Relaxed structures from a DFT study of C2H2 adsorbed on Si-terminated MnP-type RhSi(011) (axes b < a < c)

They can include metastable forms and reference structures, such as a clean host or a free molecule. Learned potentials proposed many of the starting structures, and made any amorphous part.

A slab (C2H2Rh48Si48), relaxed in rev-vdW-DF2 with the first 48 atoms held:
100
Lattice="13.2151 0 0 -5.5688 11.9845 0 0 0 22.5" pbc="T T F"
Si 12.645 1.027 6
Si 5.431 1.414 6
Si 7.949 4.023 6
Si 0.735 4.41 6
Si 3.253 7.019 6
Si 9.255 7.406 6
Si -1.443 10.016 6
Si 4.559 10.403 6
Rh 10.353 0.718 6.726
Rh 1.421 2.201 6.726
Rh 5.657 3.714 6.726
Rh 9.94 5.197 6.726
Rh 0.961 6.71 6.726
Rh 5.244 8.194 6.726
Rh -3.735 9.707 6.726
Rh 0.548 11.19 6.726
Rh 3.475 0.243 6.992
Rh 7.711 1.756 6.992
Rh -1.221 3.239 6.992
Rh 3.015 4.752 6.992
Rh 7.298 6.235 6.992
Rh -1.681 7.748 6.992
Rh 2.602 9.231 6.992
Rh 6.838 10.744 6.992
Si 3.701 2.543 7.718
Si 9.702 2.93 7.718
Si -0.995 5.539 7.718
Si 5.006 5.926 7.718
Si 7.524 8.535 7.718
Si 0.31 8.922 7.718
Si 2.828 11.531 7.718
Si -4.386 11.918 7.718
Si 0.161 2.173 8.795
Si 6.162 2.559 8.795
Si 8.68 5.169 8.795
Si 1.466 5.556 8.795
Si 3.984 8.165 8.795
Si -3.23 8.552 8.795
Si -0.712 11.161 8.795
Si 5.289 11.548 8.795
Rh 6.848 0.35 9.521
Rh 11.084 1.863 9.521
Rh 2.152 3.346 9.521
Rh 6.388 4.859 9.521
Rh -2.544 6.343 9.521
Rh 1.692 7.856 9.521
Rh 5.975 9.339 9.521
Rh -3.004 10.852 9.521
Rh 4.224 1.393 9.732
Rh 8.441 2.934 9.688
Rh -0.482 4.383 9.743
Rh 3.744 5.92 9.73
Rh 8.049 7.386 9.736
Rh -0.942 8.92 9.743
Rh 3.363 10.392 9.749
Rh 7.564 11.91 9.728
Si 9.152 0.727 10.438
Si 1.926 1.083 10.473
Si 4.421 3.705 10.466
Si 10.444 4.06 10.506
Si -0.266 6.699 10.483
Si 5.755 7.067 10.475
Si 8.258 9.698 10.474
Si 1.063 10.072 10.537
Si 7.002 3.787 11.639
Si 4.727 9.396 11.646
Si 5.629 0.428 11.694
Si 11.616 0.787 11.683
Si 0.868 3.446 11.674
Si 9.44 6.428 11.675
Si 2.292 6.797 11.669
Si -2.353 9.78 11.677
Rh 7.684 1.568 12.079
Rh 2.993 4.566 12.238
Rh 6.832 10.543 12.235
Rh 3.308 0.167 12.255
Rh -1.429 3.116 12.294
Rh 7.132 6.15 12.257
Rh -1.678 7.563 12.263
Rh 2.414 9.125 12.288
Rh 4.095 11.517 12.424
Rh 0.683 1.146 12.474
Rh 4.999 2.627 12.475
Rh 9.209 4.134 12.512
Rh 0.307 5.628 12.501
Rh 4.532 7.138 12.493
Rh 8.844 8.618 12.486
Rh -0.131 10.187 12.572
Si 2.685 2.337 13.021
Si 5.228 4.924 13.027
Si 6.539 8.321 13.036
Si -4.157 10.929 13.015
Si -1.997 5.301 13.058
Si 0.544 7.939 13.094
Si 9.776 1.891 13.27
Si 1.838 11.449 13.313
C 9.81 0.45 14.493
C 3.195 11.498 14.609
H 10.725 0.263 15.07
H 3.343 10.64 15.279

A slab (C2H2Rh48Si48), relaxed in rev-vdW-DF2 with the first 48 atoms held:
100
Lattice="13.2151 0 0 -5.5688 11.9845 0 0 0 22.5" pbc="T T F"
Si 12.645 1.027 6
Si 5.431 1.414 6
Si 7.949 4.023 6
Si 0.735 4.41 6
Si 3.253 7.019 6
Si 9.255 7.406 6
Si -1.443 10.016 6
Si 4.559 10.403 6
Rh 10.353 0.718 6.726
Rh 1.421 2.201 6.726
Rh 5.657 3.714 6.726
Rh 9.94 5.197 6.726
Rh 0.961 6.71 6.726
Rh 5.244 8.194 6.726
Rh -3.735 9.707 6.726
Rh 0.548 11.19 6.726
Rh 3.475 0.243 6.992
Rh 7.711 1.756 6.992
Rh -1.221 3.239 6.992
Rh 3.015 4.752 6.992
Rh 7.298 6.235 6.992
Rh -1.681 7.748 6.992
Rh 2.602 9.231 6.992
Rh 6.838 10.744 6.992
Si 3.701 2.543 7.718
Si 9.702 2.93 7.718
Si -0.995 5.539 7.718
Si 5.006 5.926 7.718
Si 7.524 8.535 7.718
Si 0.31 8.922 7.718
Si 2.828 11.531 7.718
Si -4.386 11.918 7.718
Si 0.161 2.173 8.795
Si 6.162 2.559 8.795
Si 8.68 5.169 8.795
Si 1.466 5.556 8.795
Si 3.984 8.165 8.795
Si -3.23 8.552 8.795
Si -0.712 11.161 8.795
Si 5.289 11.548 8.795
Rh 6.848 0.35 9.521
Rh 11.084 1.863 9.521
Rh 2.152 3.346 9.521
Rh 6.388 4.859 9.521
Rh -2.544 6.343 9.521
Rh 1.692 7.856 9.521
Rh 5.975 9.339 9.521
Rh -3.004 10.852 9.521
Rh 4.223 1.394 9.726
Rh 8.438 2.917 9.742
Rh -0.47 4.401 9.745
Rh 3.742 5.915 9.732
Rh 8.048 7.388 9.729
Rh -0.963 8.904 9.715
Rh 3.354 10.377 9.744
Rh 7.567 11.909 9.738
Si 1.069 10.082 10.431
Si 9.098 0.721 10.48
Si 1.925 1.088 10.475
Si 4.432 3.699 10.478
Si 10.447 4.08 10.488
Si -0.279 6.711 10.506
Si 5.76 7.069 10.464
Si 8.239 9.696 10.488
Si 4.768 9.447 11.624
Si -2.437 9.749 11.646
Si 5.632 0.437 11.68
Si 11.692 0.797 11.67
Si 0.904 3.476 11.677
Si 7.013 3.757 11.674
Si 9.439 6.451 11.674
Si 2.262 6.781 11.659
Rh 3.306 0.155 12.231
Rh 3.01 4.572 12.249
Rh 2.484 9.129 12.229
Rh 7.69 1.531 12.301
Rh -1.39 3.163 12.275
Rh 7.132 6.146 12.252
Rh -1.696 7.557 12.285
Rh -0.209 10.122 12.326
Rh 6.826 10.57 12.277
Rh 4.131 11.618 12.438
Rh 0.711 1.166 12.494
Rh 5.01 2.624 12.499
Rh 9.231 4.15 12.505
Rh 0.325 5.668 12.517
Rh 4.532 7.144 12.46
Rh 8.815 8.627 12.512
Si 2.707 2.337 13.026
Si 5.236 4.934 13.028
Si 6.518 8.322 13.042
Si -4.162 10.941 13.045
Si 9.915 1.924 13.069
Si -1.992 5.338 13.066
Si 1.747 11.274 13.244
Si 0.49 8.014 13.267
C 1.925 8.582 14.347
C 2.379 9.921 14.401
H 2.543 7.826 14.851
H 3.31 10.102 14.958

A slab (C2H2Rh48Si48), relaxed in rev-vdW-DF2 with the first 48 atoms held:
100
Lattice="13.2151 0 0 -5.5688 11.9845 0 0 0 22.5" pbc="T T F"
Si 12.645 1.027 6
Si 5.431 1.414 6
Si 7.949 4.023 6
Si 0.735 4.41 6
Si 3.253 7.019 6
Si 9.255 7.406 6
Si -1.443 10.016 6
Si 4.559 10.403 6
Rh 10.353 0.718 6.726
Rh 1.421 2.201 6.726
Rh 5.657 3.714 6.726
Rh 9.94 5.197 6.726
Rh 0.961 6.71 6.726
Rh 5.244 8.194 6.726
Rh -3.735 9.707 6.726
Rh 0.548 11.19 6.726
Rh 3.475 0.243 6.992
Rh 7.711 1.756 6.992
Rh -1.221 3.239 6.992
Rh 3.015 4.752 6.992
Rh 7.298 6.235 6.992
Rh -1.681 7.748 6.992
Rh 2.602 9.231 6.992
Rh 6.838 10.744 6.992
Si 3.701 2.543 7.718
Si 9.702 2.93 7.718
Si -0.995 5.539 7.718
Si 5.006 5.926 7.718
Si 7.524 8.535 7.718
Si 0.31 8.922 7.718
Si 2.828 11.531 7.718
Si -4.386 11.918 7.718
Si 0.161 2.173 8.795
Si 6.162 2.559 8.795
Si 8.68 5.169 8.795
Si 1.466 5.556 8.795
Si 3.984 8.165 8.795
Si -3.23 8.552 8.795
Si -0.712 11.161 8.795
Si 5.289 11.548 8.795
Rh 6.848 0.35 9.521
Rh 11.084 1.863 9.521
Rh 2.152 3.346 9.521
Rh 6.388 4.859 9.521
Rh -2.544 6.343 9.521
Rh 1.692 7.856 9.521
Rh 5.975 9.339 9.521
Rh -3.004 10.852 9.521
Rh 4.229 1.396 9.73
Rh -0.471 4.39 9.731
Rh 3.746 5.914 9.734
Rh 8.046 7.387 9.735
Rh -0.95 8.914 9.731
Rh 3.349 10.377 9.721
Rh 7.568 11.908 9.733
Rh 8.44 2.913 9.763
Si 9.116 0.699 10.469
Si 1.933 1.084 10.473
Si 4.433 3.699 10.485
Si 10.463 4.078 10.469
Si -0.264 6.7 10.487
Si 5.754 7.073 10.484
Si 8.249 9.696 10.482
Si 1.07 10.073 10.48
Si 7.008 3.813 11.646
Si 5.66 0.409 11.665
Si 11.697 0.788 11.667
Si 0.924 3.459 11.666
Si 9.442 6.462 11.666
Si 2.316 6.782 11.669
Si 4.733 9.447 11.658
Si -2.392 9.772 11.658
Rh 3.323 0.162 12.238
Rh 7.631 1.608 12.329
Rh -1.378 3.153 12.261
Rh 3.023 4.567 12.264
Rh 7.143 6.165 12.274
Rh -1.677 7.564 12.264
Rh 2.43 9.147 12.251
Rh 6.83 10.57 12.257
Rh -0.169 10.132 12.45
Rh 0.721 1.162 12.491
Rh 5.025 2.634 12.507
Rh 9.242 4.156 12.47
Rh 0.327 5.633 12.505
Rh 4.543 7.157 12.503
Rh 8.834 8.636 12.505
Rh 4.098 11.615 12.452
Si 9.934 1.927 13.029
Si 2.723 2.33 13.031
Si 5.241 4.949 13.046
Si -1.982 5.332 13.032
Si 6.532 8.342 13.043
Si -4.146 10.941 13.039
Si 0.554 7.943 13.064
Si 1.832 11.259 13.309
C 7.09 1.465 14.35
C 7.076 0.222 14.871
H 6.905 2.388 14.917
H 1.302 11.942 15.912

A slab (C2H2Rh48Si48), relaxed in rev-vdW-DF2 with the first 48 atoms held:
100
Lattice="13.2151 0 0 -5.5688 11.9845 0 0 0 22.5" pbc="T T F"
Si 12.645 1.027 6
Si 5.431 1.414 6
Si 7.949 4.023 6
Si 0.735 4.41 6
Si 3.253 7.019 6
Si 9.255 7.406 6
Si -1.443 10.016 6
Si 4.559 10.403 6
Rh 10.353 0.718 6.726
Rh 1.421 2.201 6.726
Rh 5.657 3.714 6.726
Rh 9.94 5.197 6.726
Rh 0.961 6.71 6.726
Rh 5.244 8.194 6.726
Rh -3.735 9.707 6.726
Rh 0.548 11.19 6.726
Rh 3.475 0.243 6.992
Rh 7.711 1.756 6.992
Rh -1.221 3.239 6.992
Rh 3.015 4.752 6.992
Rh 7.298 6.235 6.992
Rh -1.681 7.748 6.992
Rh 2.602 9.231 6.992
Rh 6.838 10.744 6.992
Si 3.701 2.543 7.718
Si 9.702 2.93 7.718
Si -0.995 5.539 7.718
Si 5.006 5.926 7.718
Si 7.524 8.535 7.718
Si 0.31 8.922 7.718
Si 2.828 11.531 7.718
Si -4.386 11.918 7.718
Si 0.161 2.173 8.795
Si 6.162 2.559 8.795
Si 8.68 5.169 8.795
Si 1.466 5.556 8.795
Si 3.984 8.165 8.795
Si -3.23 8.552 8.795
Si -0.712 11.161 8.795
Si 5.289 11.548 8.795
Rh 6.848 0.35 9.521
Rh 11.084 1.863 9.521
Rh 2.152 3.346 9.521
Rh 6.388 4.859 9.521
Rh -2.544 6.343 9.521
Rh 1.692 7.856 9.521
Rh 5.975 9.339 9.521
Rh -3.004 10.852 9.521
Rh 4.225 1.399 9.734
Rh 8.442 2.912 9.725
Rh -0.476 4.389 9.729
Rh 3.741 5.911 9.73
Rh 8.039 7.383 9.715
Rh -0.949 8.914 9.734
Rh 3.349 10.376 9.746
Rh 7.57 11.906 9.744
Si 9.127 0.703 10.472
Si 1.931 1.083 10.476
Si 4.442 3.713 10.486
Si 10.444 4.076 10.475
Si -0.277 6.702 10.464
Si 5.729 7.081 10.515
Si 8.247 9.684 10.477
Si 1.062 10.069 10.497
Si 7.006 3.774 11.63
Si 9.437 6.445 11.644
Si 2.31 6.822 11.599
Si 5.607 0.456 11.658
Si 11.702 0.767 11.665
Si 0.904 3.444 11.651
Si 4.728 9.364 11.685
Si -2.391 9.774 11.664
Rh 7.702 1.57 12.25
Rh 7.148 6.13 12.204
Rh 3.306 0.165 12.256
Rh -1.392 3.146 12.253
Rh 2.94 4.601 12.286
Rh -1.693 7.561 12.254
Rh 2.436 9.147 12.315
Rh 6.813 10.52 12.262
Rh 0.714 1.163 12.497
Rh 5.01 2.653 12.488
Rh 9.229 4.148 12.497
Rh 0.302 5.631 12.47
Rh 8.833 8.619 12.498
Rh -0.169 10.152 12.505
Rh 4.136 11.6 12.475
Rh 4.517 7.049 12.64
Si 9.931 1.926 13.03
Si -1.991 5.327 13.034
Si 0.525 7.936 13.021
Si -4.168 10.925 13.033
Si 1.833 11.329 13.046
Si 2.724 2.341 13.064
Si 6.542 8.264 13.07
Si 5.476 4.835 13.304
C 3.213 5.733 14.02
H 2.366 6.227 14.51
C 4.474 5.709 14.593
H 4.744 6.206 15.53

A slab (C2H2Rh48Si48), relaxed in rev-vdW-DF2 with the first 48 atoms held:
100
Lattice="13.2151 0 0 -5.5688 11.9845 0 0 0 22.5" pbc="T T F"
Si 12.645 1.027 6
Si 5.431 1.414 6
Si 7.949 4.023 6
Si 0.735 4.41 6
Si 3.253 7.019 6
Si 9.255 7.406 6
Si -1.443 10.016 6
Si 4.559 10.403 6
Rh 10.353 0.718 6.726
Rh 1.421 2.201 6.726
Rh 5.657 3.714 6.726
Rh 9.94 5.197 6.726
Rh 0.961 6.71 6.726
Rh 5.244 8.194 6.726
Rh -3.735 9.707 6.726
Rh 0.548 11.19 6.726
Rh 3.475 0.243 6.992
Rh 7.711 1.756 6.992
Rh -1.221 3.239 6.992
Rh 3.015 4.752 6.992
Rh 7.298 6.235 6.992
Rh -1.681 7.748 6.992
Rh 2.602 9.231 6.992
Rh 6.838 10.744 6.992
Si 3.701 2.543 7.718
Si 9.702 2.93 7.718
Si -0.995 5.539 7.718
Si 5.006 5.926 7.718
Si 7.524 8.535 7.718
Si 0.31 8.922 7.718
Si 2.828 11.531 7.718
Si -4.386 11.918 7.718
Si 0.161 2.173 8.795
Si 6.162 2.559 8.795
Si 8.68 5.169 8.795
Si 1.466 5.556 8.795
Si 3.984 8.165 8.795
Si -3.23 8.552 8.795
Si -0.712 11.161 8.795
Si 5.289 11.548 8.795
Rh 6.848 0.35 9.521
Rh 11.084 1.863 9.521
Rh 2.152 3.346 9.521
Rh 6.388 4.859 9.521
Rh -2.544 6.343 9.521
Rh 1.692 7.856 9.521
Rh 5.975 9.339 9.521
Rh -3.004 10.852 9.521
Rh 4.226 1.394 9.733
Rh 8.438 2.928 9.74
Rh -0.472 4.391 9.735
Rh 3.745 5.913 9.734
Rh 8.047 7.388 9.733
Rh -0.943 8.92 9.743
Rh 7.566 11.909 9.73
Rh 3.37 10.399 9.754
Si 9.124 0.74 10.444
Si 1.927 1.083 10.478
Si 4.429 3.7 10.48
Si 10.463 4.073 10.475
Si -0.268 6.7 10.487
Si 5.758 7.065 10.475
Si 8.248 9.696 10.481
Si 1.067 10.076 10.48
Si 5.635 0.415 11.671
Si 11.661 0.804 11.681
Si 0.917 3.452 11.667
Si 7.006 3.766 11.653
Si 9.444 6.451 11.669
Si 2.308 6.765 11.668
Si 4.73 9.398 11.652
Si -2.4 9.768 11.66
Rh 7.689 1.533 12.208
Rh 2.413 9.124 12.237
Rh 6.819 10.562 12.248
Rh 3.311 0.157 12.252
Rh -1.378 3.149 12.267
Rh 3.018 4.559 12.266
Rh 7.143 6.144 12.254
Rh -1.683 7.561 12.266
Rh 4.092 11.563 12.4
Rh 0.704 1.158 12.493
Rh 5.019 2.617 12.49
Rh 9.226 4.137 12.461
Rh 0.317 5.623 12.5
Rh 4.543 7.135 12.497
Rh 8.829 8.628 12.504
Rh -0.177 10.137 12.479
Si 2.709 2.325 13.039
Si 5.248 4.922 13.039
Si 6.535 8.321 13.037
Si -4.163 10.936 13.034
Si -1.993 5.319 13.051
Si 0.544 7.923 13.07
Si 9.961 1.987 13.227
Si 1.788 11.238 13.273
C 9.379 0.63 14.317
C 7.879 0.716 14.272
H 7.31 1.296 15.009
H 9.905 0.061 15.095
